Relaxed structures from a DFT study of the reaction Ru(EtCp)(dmpd)* → Ru(dmpd)* + (EtCp)* on Ru(0001) precovered with 10.1 H per nm²

They can include metastable forms and reference structures, such as a clean host or a free molecule. Learned potentials proposed many of the starting structures, and made any amorphous part.

A slab (H16Ru100), relaxed in rev-vdW-DF2 with the first 50 atoms held:
116
Lattice="13.5531 0 0 -6.7765 11.7373 0 0 0 27.5" pbc="T T F"
Ru 0 1.565 6
Ru 2.711 1.565 6
Ru 5.421 1.565 6
Ru 8.132 1.565 6
Ru 10.842 1.565 6
Ru -1.355 3.912 6
Ru 1.355 3.912 6
Ru 4.066 3.912 6
Ru 6.777 3.912 6
Ru 9.487 3.912 6
Ru -2.711 6.26 6
Ru 0 6.26 6
Ru 2.711 6.26 6
Ru 5.421 6.26 6
Ru 8.132 6.26 6
Ru -4.066 8.607 6
Ru -1.355 8.607 6
Ru 1.355 8.607 6
Ru 4.066 8.607 6
Ru 6.776 8.607 6
Ru -5.421 10.955 6
Ru -2.711 10.955 6
Ru 0 10.955 6
Ru 2.711 10.955 6
Ru 5.421 10.955 6
Ru 1.355 0.782 8.138
Ru 4.066 0.782 8.138
Ru 6.777 0.782 8.138
Ru 9.487 0.782 8.138
Ru 12.198 0.782 8.138
Ru 0 3.13 8.138
Ru 2.711 3.13 8.138
Ru 5.421 3.13 8.138
Ru 8.132 3.13 8.138
Ru 10.843 3.13 8.138
Ru -1.355 5.477 8.138
Ru 1.355 5.477 8.138
Ru 4.066 5.477 8.138
Ru 6.777 5.477 8.138
Ru 9.487 5.477 8.138
Ru -2.711 7.825 8.138
Ru 0 7.825 8.138
Ru 2.711 7.825 8.138
Ru 5.421 7.825 8.138
Ru 8.132 7.825 8.138
Ru -4.066 10.172 8.138
Ru -1.355 10.172 8.138
Ru 1.355 10.172 8.138
Ru 4.066 10.172 8.138
Ru 6.777 10.172 8.138
Ru 8.132 1.568 10.247
Ru 1.358 8.61 10.244
Ru 0.003 10.954 10.245
Ru -0.003 1.562 10.261
Ru 2.714 1.563 10.257
Ru 5.425 1.565 10.258
Ru 10.838 1.565 10.26
Ru -1.361 3.913 10.261
Ru 1.356 3.914 10.259
Ru 4.073 3.916 10.255
Ru 6.779 3.917 10.261
Ru 9.484 3.915 10.259
Ru -2.717 6.259 10.257
Ru 0.001 6.264 10.256
Ru 2.716 6.262 10.257
Ru 5.429 6.253 10.254
Ru 8.13 6.26 10.269
Ru -4.071 8.605 10.259
Ru -1.355 8.607 10.255
Ru 4.07 8.605 10.257
Ru 6.778 8.602 10.266
Ru -5.416 10.952 10.255
Ru -2.708 10.952 10.26
Ru 2.704 10.955 10.25
Ru 5.419 10.955 10.257
Ru 8.134 3.129 12.313
Ru 6.79 5.477 12.324
Ru 9.485 5.484 12.319
Ru -2.742 7.804 12.336
Ru 5.435 7.813 12.332
Ru 8.15 7.806 12.325
Ru 4.093 10.158 12.349
Ru 1.345 0.771 12.4
Ru 4.069 0.78 12.397
Ru 6.805 0.803 12.358
Ru 9.482 0.792 12.365
Ru 12.195 0.776 12.364
Ru 0 3.13 12.4
Ru 2.715 3.127 12.39
Ru 5.459 3.143 12.37
Ru 10.811 3.144 12.372
Ru -1.381 5.479 12.362
Ru 1.363 5.478 12.398
Ru 4.096 5.496 12.365
Ru -0.006 7.817 12.397
Ru 2.73 7.818 12.36
Ru -4.07 10.143 12.367
Ru -1.364 10.162 12.397
Ru 1.374 10.171 12.394
Ru 6.764 10.154 12.352
H -0.009 1.543 13.433
H 2.715 1.565 13.427
H 5.469 1.586 13.412
H 10.785 1.576 13.418
H -1.414 3.941 13.418
H 1.362 3.92 13.433
H 4.12 3.942 13.404
H -0.024 6.271 13.418
H 2.76 6.285 13.425
H -1.374 8.591 13.415
H 1.369 8.621 13.413
H 5.433 9.373 13.446
H -5.441 10.902 13.419
H -2.71 10.935 13.426
H 0.026 10.966 13.403
H 2.71 10.952 13.414
